Relaxed structures: P-1 Ca2V2O7(001) on F-43m GaAs(110)

2 cells of Ca2V2O7(001) on 4 of GaAs(110), with [010] along [1-1-2]; the film is strained by +2.2% and −3.2% in the plane and +1.1% along its normal. The learned potential PET-MAD placed the film on the substrate, for up to three pairs of terminations. DFT then relaxed up to 6 Å on each side of the interface, with the rest of the substrate held and the rest of the film rigid, and the same atoms of each slab alone.

The interface (48 As, 24 Ca, 48 Ga, 84 O and 24 V atoms), relaxed in r2SCAN+rVV10:
228
Lattice="3.9949 5.6497 0 -11.9848 5.6497 0 0 0 56" pbc="T T F"
As -0.008 1.229 6.891
As -7.998 6.878 6.891
As -4.003 6.878 6.891
As -0.008 6.878 6.891
Ga -2.005 2.421 7.56
Ga -9.995 8.071 7.56
Ga -6 8.071 7.56
Ga -2.005 8.071 7.56
Ga -0.001 0.015 9.044
Ga -7.991 5.665 9.044
Ga -3.996 5.665 9.044
Ga -0.001 5.665 9.044
As -5.995 4.246 9.144
As -2 4.246 9.144
As 1.995 4.246 9.144
As -5.995 9.896 9.144
As -0.001 1.387 11.11
Ga -1.998 2.811 11.142
As -7.991 7.037 11.11
As -3.996 7.037 11.11
As -0.001 7.037 11.11
Ga -9.988 8.46 11.142
Ga -5.992 8.46 11.142
Ga -1.998 8.46 11.142
Ga 0 0 13.123
As -5.992 4.237 13.123
As -1.998 4.237 13.123
As 1.998 4.237 13.123
Ga -7.99 5.65 13.123
Ga -3.995 5.65 13.123
Ga 0 5.65 13.123
As -5.992 9.887 13.123
As 0 1.412 15.121
Ga -5.992 2.825 15.121
Ga -1.998 2.825 15.121
Ga 1.998 2.825 15.121
As -7.99 7.062 15.121
As -3.995 7.062 15.121
As 0 7.062 15.121
Ga -5.992 8.475 15.121
Ga 0 0 17.118
As -5.992 4.237 17.118
As -1.998 4.237 17.118
As 1.998 4.237 17.118
Ga -7.99 5.65 17.118
Ga -3.995 5.65 17.118
Ga 0 5.65 17.118
As -5.992 9.887 17.118
As 0 1.412 19.116
Ga -5.992 2.825 19.116
Ga -1.998 2.825 19.116
Ga 1.998 2.825 19.116
As -7.99 7.062 19.116
As -3.995 7.062 19.116
As 0 7.062 19.116
Ga -5.992 8.475 19.116
Ga 0 0 21.113
As -5.992 4.237 21.113
As -1.998 4.237 21.113
As 1.998 4.237 21.113
Ga -7.99 5.65 21.113
Ga -3.995 5.65 21.113
Ga 0 5.65 21.113
As -5.992 9.887 21.113
As 0 1.412 23.111
Ga -5.992 2.825 23.111
Ga -1.998 2.825 23.111
Ga 1.998 2.825 23.111
As -7.99 7.062 23.111
As -3.995 7.062 23.111
As 0 7.062 23.111
Ga -5.992 8.475 23.111
As -5.989 4.223 25.122
As -2.03 4.241 25.092
As 2.003 4.258 25.07
Ga -7.969 5.641 25.078
Ga -0.026 5.64 25.099
Ga -7.954 11.269 25.064
Ga -4.011 5.68 25.173
As -5.953 9.849 25.163
As 0.006 1.506 26.969
As -7.953 7.151 27.031
Ga -2.07 2.796 27.055
Ga 2.012 2.898 27.092
As -0.05 7.028 27.102
Ga -2.011 8.47 27.139
As -3.965 6.998 27.302
Ga -5.912 8.487 27.261
Ga -8.002 11.038 28.545
Ga -7.948 5.374 28.604
Ga -0.039 5.373 28.9
As -1.955 3.899 29.166
As -6.003 4.063 29.249
As 2.033 4.132 29.16
Ga -3.913 5.324 29.209
As -5.994 9.922 29.318
O -0.295 6.064 30.712
O -6.418 7.065 31.085
O -3.53 5.824 31.21
O 0.815 1.465 31.501
O -8.876 8.688 31.618
O -3.998 8.537 31.665
Ca -1.158 2.555 31.767
Ca -7.412 5.101 31.885
O 2.226 6.02 31.881
Ca -1.906 7.535 31.878
V 0.636 5.542 32.101
Ca -7.651 10.579 32.107
V -5.461 7.836 32.217
O -5.344 4.079 32.298
V -10 7.904 32.468
O 0.642 3.846 32.579
V -4.049 5.038 32.657
O -2.744 3.774 32.791
O -9.135 6.285 32.832
O -6.312 9.029 33.098
O -5.065 6.532 33.349
O -0.156 6.48 33.252
O -1.417 2.094 34.12
O -7.594 4.872 34.182
O -9.737 8.053 34.319
O -2.381 7.978 34.364
O -8.254 10.841 34.364
O -3.481 5.191 34.483
V -8.694 6.548 34.632
V -2.484 3.708 34.683
V -1.082 0.774 35.194
V -7.119 3.575 35.221
O -7.309 7.217 35.29
O -1.134 4.393 35.392
Ca -0.789 6.646 35.424
Ca -6.721 9.409 35.364
O -3.437 2.871 35.764
Ca 0.914 3.483 35.842
O -9.584 5.752 35.776
Ca -5.112 6.3 35.758
O 1.507 5.764 35.973
O -4.53 8.588 36.025
O -0.059 1.385 36.38
O -6.051 4.21 36.38
O -3.352 5.641 37.362
O -9.345 8.466 37.362
O -0.922 6.953 37.748
O -6.914 9.777 37.748
O 0.078 4.243 37.925
O -5.915 7.068 37.925
Ca -4.346 3.559 37.951
Ca -10.339 6.384 37.951
O -2.219 2.729 38.381
O -8.211 5.553 38.381
Ca 1.355 6.141 38.37
Ca -4.638 8.965 38.37
V -2.321 6.292 38.54
V -8.314 9.117 38.54
V -0.846 3.43 39.047
V -6.838 6.255 39.047
O 0.119 1.891 39.23
O -5.874 4.716 39.23
O 2.852 4.684 39.391
O -3.141 7.509 39.391
O -1.864 5.045 39.656
O -7.857 7.87 39.656
O -4.375 3.19 40.435
O -10.367 6.014 40.435
O 0.893 6.374 40.702
O -5.1 9.199 40.702
O -0.368 3.519 40.863
O -6.36 6.344 40.863
V 0.6 1.985 41.044
V -5.393 4.81 41.044
V -3.917 1.945 41.551
V -9.91 4.77 41.551
Ca 2.395 4.924 41.724
O -4.019 5.513 41.709
Ca -3.597 7.749 41.724
O -10.011 8.338 41.709
Ca -1.893 4.681 42.14
Ca -7.885 7.505 42.14
O -0.32 1.169 42.167
O -6.313 3.994 42.167
O -1.322 6.936 42.345
O -7.314 9.761 42.345
O -2.885 2.598 42.727
O -8.877 5.423 42.727
O -0.186 4.029 43.709
O -6.178 6.854 43.709
O 2.28 5.307 44.085
O -3.712 8.131 44.085
Ca -1.178 1.945 44.343
Ca -7.171 4.77 44.343
O -2.708 5.389 44.31
O -8.7 8.214 44.31
O -5.036 3.937 44.714
O -11.028 6.761 44.714
Ca -1.48 7.339 44.719
Ca -7.472 10.163 44.719
V 0.869 4.662 44.857
V -5.124 7.487 44.857
V -3.648 4.571 45.406
V -9.641 7.396 45.406
O -2.721 3.059 45.651
O -8.713 5.884 45.651
O 0.087 5.918 45.678
O -5.905 8.743 45.678
O 1.269 3.401 45.955
O -4.724 6.226 45.955
O -1.101 1.702 46.892
O -7.093 4.527 46.892
O -1.867 7.596 47.024
O -7.859 10.421 47.024
O -3.249 4.7 47.247
O -9.241 7.525 47.247
V -2.219 3.196 47.517
V -8.211 6.021 47.517
V 3.203 5.912 47.906
Ca -0.274 6.181 47.913
V -2.79 8.737 47.906
Ca -6.266 9.006 47.913
Ca 1.022 2.922 48.242
Ca -4.971 5.747 48.242
O -0.949 4.025 48.293
O -6.942 6.849 48.293
O 1.765 5.139 48.465
O -4.228 7.964 48.465
O -3.098 2.365 48.605
O -9.09 5.19 48.605
O 0.147 0.895 49.112
O -5.846 3.719 49.112

The strained slab of P-1 Ca2V2O7(001) alone (24 Ca, 84 O and 24 V atoms), relaxed in r2SCAN+rVV10:
132
Lattice="3.9949 5.6497 0 -11.9848 5.6497 0 0 0 32" pbc="T T F"
O -0.395 4.542 6.93
O -6.387 7.367 6.93
O -3.139 5.894 7.455
O -9.132 8.718 7.455
O 1.984 5.938 7.592
O -4.009 8.763 7.592
O 0.702 1.411 7.774
Ca -1.263 2.511 7.793
O -5.29 4.236 7.773
Ca -7.255 5.337 7.793
V 0.542 5.166 8.144
Ca -1.956 7.726 8.129
V -5.451 7.992 8.143
Ca -7.949 10.55 8.129
V -4.017 5.067 8.546
V -10.01 7.891 8.546
O -2.988 3.549 8.805
O -8.98 6.374 8.805
O -0.382 6.302 9.032
O -6.375 9.127 9.032
O 0.847 3.732 9.165
O -5.145 6.557 9.164
O -1.51 2.024 10.085
O -7.502 4.848 10.085
O -3.517 5.203 10.394
O -9.51 8.028 10.394
O -2.333 7.98 10.364
O -8.325 10.804 10.364
V -2.589 3.682 10.635
V -8.581 6.506 10.635
V -1.116 0.763 11.188
V -7.109 3.588 11.188
O -1.201 4.322 11.326
Ca -0.77 6.562 11.335
O -7.194 7.147 11.325
Ca -6.762 9.387 11.335
O -3.53 2.86 11.728
Ca 0.924 3.481 11.713
O -9.522 5.685 11.728
Ca -5.068 6.306 11.713
O 1.467 5.771 11.964
O -4.526 8.596 11.964
O -0.059 1.396 12.335
O -6.052 4.221 12.335
O -3.353 5.651 13.317
O -9.346 8.476 13.317
O -0.923 6.963 13.702
O -6.915 9.788 13.702
Ca -4.347 3.569 13.905
O 0.077 4.254 13.88
Ca -10.34 6.394 13.905
O -5.916 7.079 13.88
O -2.22 2.739 14.335
O -8.212 5.564 14.335
Ca 1.354 6.151 14.325
Ca -4.639 8.976 14.325
V -2.322 6.303 14.495
V -8.315 9.127 14.495
V -0.847 3.44 15.002
V -6.839 6.265 15.002
O 0.118 1.901 15.185
O -5.875 4.726 15.185
O 2.851 4.694 15.345
O -3.142 7.519 15.345
O -1.865 5.056 15.611
O -7.857 7.88 15.611
O -4.376 3.2 16.389
O -10.368 6.025 16.389
O 0.892 6.384 16.657
O -5.101 9.209 16.657
O -0.369 3.53 16.817
O -6.361 6.354 16.817
V 0.599 1.995 16.999
V -5.394 4.82 16.999
V -3.918 1.956 17.505
V -9.91 4.78 17.505
Ca 2.394 4.934 17.679
O -4.02 5.523 17.664
Ca -3.598 7.759 17.679
O -10.012 8.348 17.664
O -0.321 1.179 18.121
O -6.314 4.004 18.121
Ca -1.894 4.691 18.095
Ca -7.886 7.516 18.095
O -1.322 6.947 18.3
O -7.315 9.772 18.3
O -2.885 2.608 18.682
O -8.878 5.433 18.682
O -0.187 4.039 19.664
O -6.179 6.864 19.664
O 2.279 5.317 20.039
O -3.713 8.142 20.039
Ca -1.179 1.956 20.298
Ca -7.172 4.781 20.298
O -2.708 5.4 20.264
O -8.701 8.225 20.264
O -5.037 3.947 20.669
O -11.029 6.772 20.669
Ca -1.481 7.349 20.673
Ca -7.473 10.174 20.673
V 0.868 4.672 20.811
V -5.125 7.497 20.811
V -3.649 4.582 21.36
V -9.642 7.407 21.36
O -2.722 3.07 21.606
O -8.714 5.894 21.606
O 0.086 5.929 21.633
O -5.906 8.754 21.633
O 1.268 3.412 21.91
O -4.725 6.236 21.91
O -1.102 1.713 22.846
O -7.094 4.537 22.846
O -1.868 7.607 22.979
O -7.86 10.431 22.979
O -3.25 4.711 23.202
O -9.242 7.536 23.202
V -2.22 3.206 23.471
V -8.212 6.031 23.471
V 3.202 5.923 23.861
Ca -0.275 6.192 23.868
V -2.791 8.748 23.861
Ca -6.267 9.017 23.868
Ca 1.021 2.933 24.197
O -0.95 4.035 24.248
Ca -4.971 5.758 24.197
O -6.943 6.86 24.248
O 1.764 5.15 24.419
O -4.229 7.975 24.419
O -3.098 2.375 24.559
O -9.091 5.2 24.559
O 0.146 0.905 25.066
O -5.847 3.73 25.066

The interface (48 As, 24 Ca, 48 Ga, 84 O and 24 V atoms), relaxed in r2SCAN+rVV10:
228
Lattice="3.9949 5.6497 0 -11.9848 5.6497 0 0 0 57.6" pbc="T T F"
As -0.008 1.229 7.192
As -7.998 6.878 7.192
As -4.003 6.878 7.192
As -0.008 6.878 7.192
Ga -2.005 2.421 7.861
Ga -9.995 8.071 7.861
Ga -6 8.071 7.861
Ga -2.005 8.071 7.861
Ga -0.001 0.015 9.345
Ga -7.991 5.665 9.345
Ga -3.996 5.665 9.345
Ga -0.001 5.665 9.345
As -5.995 4.246 9.445
As -2 4.246 9.445
As 1.995 4.246 9.445
As -5.995 9.896 9.445
As -0.001 1.387 11.411
Ga -1.998 2.811 11.443
As -7.991 7.037 11.411
As -3.996 7.037 11.411
As -0.001 7.037 11.411
Ga -9.988 8.46 11.443
Ga -5.992 8.46 11.443
Ga -1.998 8.46 11.443
Ga 0 0 13.425
As -5.992 4.237 13.425
As -1.998 4.237 13.425
As 1.998 4.237 13.425
Ga -7.99 5.65 13.425
Ga -3.995 5.65 13.425
Ga 0 5.65 13.425
As -5.992 9.887 13.425
As 0 1.412 15.422
Ga -5.992 2.825 15.422
Ga -1.998 2.825 15.422
Ga 1.998 2.825 15.422
As -7.99 7.062 15.422
As -3.995 7.062 15.422
As 0 7.062 15.422
Ga -5.992 8.475 15.422
Ga 0 0 17.419
As -5.992 4.237 17.419
As -1.998 4.237 17.419
As 1.998 4.237 17.419
Ga -7.99 5.65 17.419
Ga -3.995 5.65 17.419
Ga 0 5.65 17.419
As -5.992 9.887 17.419
As 0 1.412 19.417
Ga -5.992 2.825 19.417
Ga -1.998 2.825 19.417
Ga 1.998 2.825 19.417
As -7.99 7.062 19.417
As -3.995 7.062 19.417
As 0 7.062 19.417
Ga -5.992 8.475 19.417
Ga 0 0 21.414
As -5.992 4.237 21.414
As -1.998 4.237 21.414
As 1.998 4.237 21.414
Ga -7.99 5.65 21.414
Ga -3.995 5.65 21.414
Ga 0 5.65 21.414
As -5.992 9.887 21.414
As 0 1.412 23.412
Ga -5.992 2.825 23.412
Ga -1.998 2.825 23.412
Ga 1.998 2.825 23.412
As -7.99 7.062 23.412
As -3.995 7.062 23.412
As 0 7.062 23.412
Ga -5.992 8.475 23.412
As -6.026 4.213 25.399
As -2.014 4.209 25.435
As 2.029 4.245 25.438
Ga -4.023 5.617 25.396
Ga 0.001 5.615 25.386
Ga -11.961 5.676 25.416
Ga -8.006 5.664 25.41
As -5.992 9.875 25.439
As 0.04 1.5 27.377
As -4.051 6.972 27.418
As -0.027 7.043 27.381
As -7.984 7.114 27.43
Ga -2.071 8.392 27.358
Ga -2.021 2.826 27.491
Ga 2.027 2.934 27.534
Ga -5.954 8.497 27.494
Ga -7.974 5.229 28.932
Ga -0.059 5.277 29.039
Ga -11.846 5.61 29.24
Ga -4.112 5.345 29.258
As -6.074 3.886 29.474
As -2.078 4.037 29.627
As 2.089 4.281 29.647
As -5.967 9.744 29.625
O 0.526 1.299 30.645
O -4.423 6.233 30.978
O -1.311 6.627 31.916
O 0.013 3.924 31.98
V 0.319 2.126 32.076
O -7.074 6.834 32.06
V -5.591 5.773 32.201
O -7.649 9.797 32.28
Ca -3.234 7.844 32.407
O -6.124 4.224 32.495
O -1.03 1.405 32.803
Ca 2.278 4.747 32.81
V -0.914 5.244 32.761
V -6.833 8.487 32.865
O -10.205 7.761 33
O -5.215 9.014 33.138
Ca -8.931 5.655 33.209
Ca -3.07 2.45 33.345
O -4.766 6.298 33.54
O -2.217 4.642 33.642
O 0.358 5.842 33.758
O -7.455 8.137 34.383
O -4.574 3.238 34.87
O -10.579 5.881 34.901
O -3.042 7.599 35.129
O -7.945 4.733 35.219
O 2.804 4.714 35.2
O -2.153 1.819 35.417
Ca -3.671 5.353 35.447
Ca -9.665 8.081 35.473
O 0.19 3.261 35.703
Ca -5.354 8.466 35.699
Ca 0.622 5.52 35.977
O -5.744 6.224 36.037
V -1.686 8.224 35.975
V -7.741 10.978 35.997
V -1.161 2.598 36.483
V -7.131 5.443 36.504
O -2.064 4.176 36.687
O -8.204 6.907 36.686
O -0.932 6.984 36.853
O -6.979 9.766 36.889
O -0.164 0.982 37.101
O -6.156 3.807 37.101
O -3.645 5.662 37.88
O -9.638 8.487 37.88
O 1.075 5.303 38.147
O -4.918 8.128 38.147
O -1.66 2.508 38.308
O -7.652 5.333 38.308
V -2.627 4.042 38.489
V -8.62 6.867 38.489
V 1.889 4.082 38.996
V -4.103 6.907 38.996
O -4.001 3.339 39.154
O -9.993 6.164 39.154
Ca -0.428 6.753 39.169
Ca -6.42 9.578 39.169
Ca -0.135 1.347 39.585
Ca -6.127 4.171 39.585
O -1.707 4.859 39.611
O -7.7 7.683 39.611
O 3.289 4.74 39.79
O -2.704 7.565 39.79
O 0.857 3.429 40.172
O -5.136 6.254 40.172
O -1.842 1.998 41.154
O -7.834 4.823 41.154
O -0.277 6.337 41.539
O -6.27 9.161 41.539
O -5.272 3.396 41.717
Ca -0.848 4.08 41.742
O -11.264 6.221 41.717
Ca -6.84 6.905 41.742
O -2.975 4.911 42.172
Ca -2.554 7.149 42.162
O -8.968 7.736 42.172
Ca -8.546 9.973 42.162
V 1.122 6.997 42.332
V -4.87 9.822 42.332
V -4.348 4.209 42.839
V -10.341 7.034 42.839
O 0.68 2.923 43.022
O -5.313 5.748 43.022
O 1.942 5.78 43.182
O -4.051 8.605 43.182
O -3.33 2.594 43.447
O -9.322 5.419 43.447
O -0.819 4.45 44.226
O -6.812 7.274 44.226
O -2.092 6.915 44.494
O -8.084 9.74 44.494
O -4.831 4.112 44.659
O -10.823 6.936 44.659
V 0.2 2.815 44.845
V -5.793 5.64 44.845
V -1.262 5.71 45.329
V -7.255 8.535 45.329
Ca 2.348 5.541 45.445
Ca -3.645 8.366 45.445
O -1.191 2.139 45.468
O -7.183 4.964 45.468
Ca -3.275 3.006 46.001
O 1.108 3.603 45.989
Ca -9.267 5.831 46.001
O -4.884 6.428 45.989
O 0.145 6.387 46.079
O -5.848 9.211 46.079
O -2.265 5.098 46.551
O -8.257 7.923 46.551
O -4.96 3.635 47.641
O -10.953 6.46 47.641
O 2.468 5.246 47.736
O -3.524 8.071 47.736
O -2.388 2.374 48.069
Ca 2.076 2.941 48.103
O -8.381 5.199 48.069
Ca -3.916 5.766 48.103
Ca 0.315 6.051 48.39
Ca -5.677 8.875 48.39
V -0.121 0.062 48.634
V -6.114 2.886 48.634
O 0.064 3.803 48.784
O -5.928 6.628 48.784
O -1.585 7.046 49.185
O -7.577 9.871 49.185
V -1.302 2.847 49.297
V -7.294 5.672 49.297
O -0.649 1.202 49.865
O -6.642 4.027 49.865
O -2.163 3.681 50.37
O -8.156 6.506 50.37

The strained slab of P-1 Ca2V2O7(001) alone (24 Ca, 84 O and 24 V atoms), relaxed in r2SCAN+rVV10:
132
Lattice="3.9949 5.6497 0 -11.9848 5.6497 0 0 0 33.6" pbc="T T F"
O 1.175 1.706 7.099
O -4.818 4.53 7.099
O -0.311 4.206 7.592
O -6.304 7.03 7.592
V 0.322 2.551 8.168
V -5.67 5.375 8.168
O -1.435 6.815 8.255
O -7.427 9.64 8.255
O -1.047 1.606 8.688
O -7.039 4.431 8.688
V -0.866 5.344 8.819
V -6.859 8.169 8.819
Ca 2.67 5.009 9.044
Ca -3.322 7.834 9.044
Ca -3.053 2.486 9.361
O 1.413 3.028 9.39
Ca -9.045 5.311 9.361
O -4.579 5.853 9.39
O 0.531 5.83 9.721
O -5.461 8.655 9.721
O -2.007 4.594 9.828
O -8 7.419 9.828
O -4.698 3.138 10.908
O -10.691 5.963 10.908
O 2.867 4.684 11.365
O -3.125 7.509 11.365
O -2.098 1.814 11.471
O -8.091 4.639 11.471
Ca -3.714 5.238 11.46
Ca -9.706 8.063 11.46
O 0.2 3.294 11.982
Ca 0.654 5.532 12.01
O -5.793 6.119 11.982
Ca -5.339 8.356 12.01
V -1.719 8.181 12.125
V -7.712 11.006 12.125
V -1.186 2.608 12.61
V -7.179 5.433 12.61
O -2.154 4.139 12.793
O -8.146 6.964 12.793
O -0.898 6.978 12.978
O -6.891 9.803 12.978
O -0.167 0.976 13.219
O -6.159 3.801 13.219
O -3.648 5.657 13.998
O -9.641 8.482 13.998
O 1.071 5.297 14.265
O -4.921 8.122 14.265
O -1.663 2.502 14.426
O -7.656 5.327 14.426
V -2.63 4.037 14.607
V -8.623 6.862 14.607
V 1.886 4.076 15.114
V -4.106 6.901 15.114
O -4.004 3.333 15.272
O -9.997 6.158 15.272
Ca -0.431 6.747 15.287
Ca -6.423 9.572 15.287
Ca -0.138 1.341 15.703
Ca -6.13 4.166 15.703
O -1.711 4.853 15.73
O -7.703 7.678 15.73
O 3.286 4.735 15.908
O -2.707 7.56 15.908
O 0.854 3.424 16.29
O -5.139 6.248 16.29
O -1.845 1.993 17.272
O -7.837 4.818 17.272
O -0.281 6.331 17.657
O -6.273 9.156 17.657
O -5.275 3.39 17.835
O -11.267 6.215 17.835
Ca -0.851 4.075 17.86
Ca -6.843 6.9 17.86
O -2.978 4.905 18.29
Ca -2.557 7.143 18.28
O -8.971 7.73 18.29
Ca -8.549 9.968 18.28
V 1.119 6.991 18.45
V -4.873 9.816 18.45
V -4.351 4.204 18.957
V -10.344 7.029 18.957
O 0.676 2.918 19.14
O -5.316 5.743 19.14
O 1.938 5.775 19.301
O -4.054 8.6 19.301
O -3.333 2.588 19.566
O -9.326 5.413 19.566
O -0.823 4.444 20.345
O -6.815 7.269 20.345
O -2.095 6.909 20.612
O -8.088 9.734 20.612
O -4.834 4.106 20.777
O -10.826 6.931 20.777
V 0.197 2.809 20.963
V -5.796 5.634 20.963
V -1.265 5.705 21.447
V -7.258 8.53 21.447
O -1.194 2.133 21.586
O -7.186 4.958 21.586
Ca 2.344 5.536 21.563
Ca -3.648 8.361 21.563
Ca -3.278 3.001 22.119
O 1.105 3.598 22.108
Ca -9.27 5.826 22.119
O -4.887 6.423 22.108
O 0.141 6.381 22.197
O -5.851 9.206 22.197
O -2.268 5.093 22.669
O -8.261 7.917 22.669
O -4.963 3.63 23.759
O -10.956 6.455 23.759
O 2.465 5.241 23.854
O -3.527 8.066 23.854
O -2.392 2.369 24.187
Ca 2.073 2.936 24.221
O -8.384 5.194 24.187
Ca -3.92 5.76 24.221
Ca 0.312 6.045 24.508
Ca -5.68 8.87 24.508
V 3.871 5.706 24.752
V -2.122 8.53 24.752
O 0.061 3.797 24.902
O -5.931 6.622 24.902
O -1.588 7.041 25.303
O -7.581 9.866 25.303
V -1.305 2.841 25.416
V -7.297 5.666 25.416
O -0.652 1.197 25.983
O -6.645 4.022 25.983
O -2.167 3.675 26.488
O -8.159 6.5 26.488
